Relaxed surfaces of MgAl2Te4 (I-4)

Miller indices refer to the conventional cell with roughly a = 6.2 Å, c = 11.8 Å. A slab's termination, or an adsorbate's site, needn't be the most stable one. Unless it was free, the lattice is the bulk crystal's, which may come from another functional.

A (100) slab (8 Al, 4 Mg and 16 Te atoms), relaxed in r2SCAN+rVV10:
28
Lattice="6.1908 0 0 0 11.7624 0 0 0 26.9504" pbc="T T F"
Te 1.311 7.26 6.965
Te 4.672 10.344 7.218
Al 0.037 8.739 8.556
Mg 2.711 6.381 9.033
Al 3.483 11.272 9.206
Te 4.583 1.639 10.214
Te 1.444 4.279 10.39
Te 1.535 10.126 10.358
Te 4.747 7.533 10.47
Mg 0.005 0.074 11.933
Al 6.156 5.86 11.898
Al 3.082 2.954 11.967
Te 1.513 7.467 13.32
Te 4.762 4.302 13.476
Te 4.524 10.184 13.474
Te 1.583 1.586 13.63
Mg 3.09 5.955 15.018
Al 0.014 8.835 14.984
Al 3.13 11.741 15.053
Te 4.54 1.652 16.48
Te 1.56 4.245 16.592
Te 1.652 10.16 16.561
Te 4.703 7.52 16.736
Al 5.803 5.391 17.744
Mg 0.385 0.5 17.917
Al 3.058 2.858 18.395
Te 4.614 4.463 19.732
Te 1.784 1.379 19.985

A (102) slab (10 Al, 5 Mg and 20 Te atoms), relaxed in r2SCAN+rVV10 with the first 7 atoms held:
35
Lattice="6.1908 0 0 0 17.078 0 0 0 23.134" pbc="T T F"
Te 4.768 1.844 11.424
Al 0 4.051 11.532
Al 0 8.32 11.532
Te 4.519 10.351 11.455
Mg 0 12.59 11.532
Te 4.62 14.902 11.539
Te 4.666 6.183 11.71
Te 4.883 10.677 6.648
Te 4.304 2.192 7.031
Te 4.568 6.45 6.982
Te 4.543 14.801 7.212
Mg 5.805 0.168 7.828
Al 5.71 8.493 7.755
Al 5.899 12.665 7.779
Al 3.156 2.102 9.283
Te 1.385 4.05 9.303
Mg 3.131 6.257 9.29
Te 1.763 12.544 9.311
Te 1.505 8.638 9.406
Al 3.056 14.848 9.423
Te 1.622 16.988 9.661
Te 1.656 8.165 13.549
Te 1.535 16.655 13.502
Mg 3.086 1.866 13.638
Te 1.591 4.199 13.661
Al 3.115 14.489 13.699
Al 3.143 10.372 13.773
Te 1.504 12.467 13.875
Al 5.784 16.615 15.13
Mg 5.709 8.098 15.343
Al 5.88 3.999 15.376
Te 4.616 14.515 15.819
Te 4.7 1.736 15.989
Te 4.382 10.333 15.961
Te 4.806 5.824 16.602
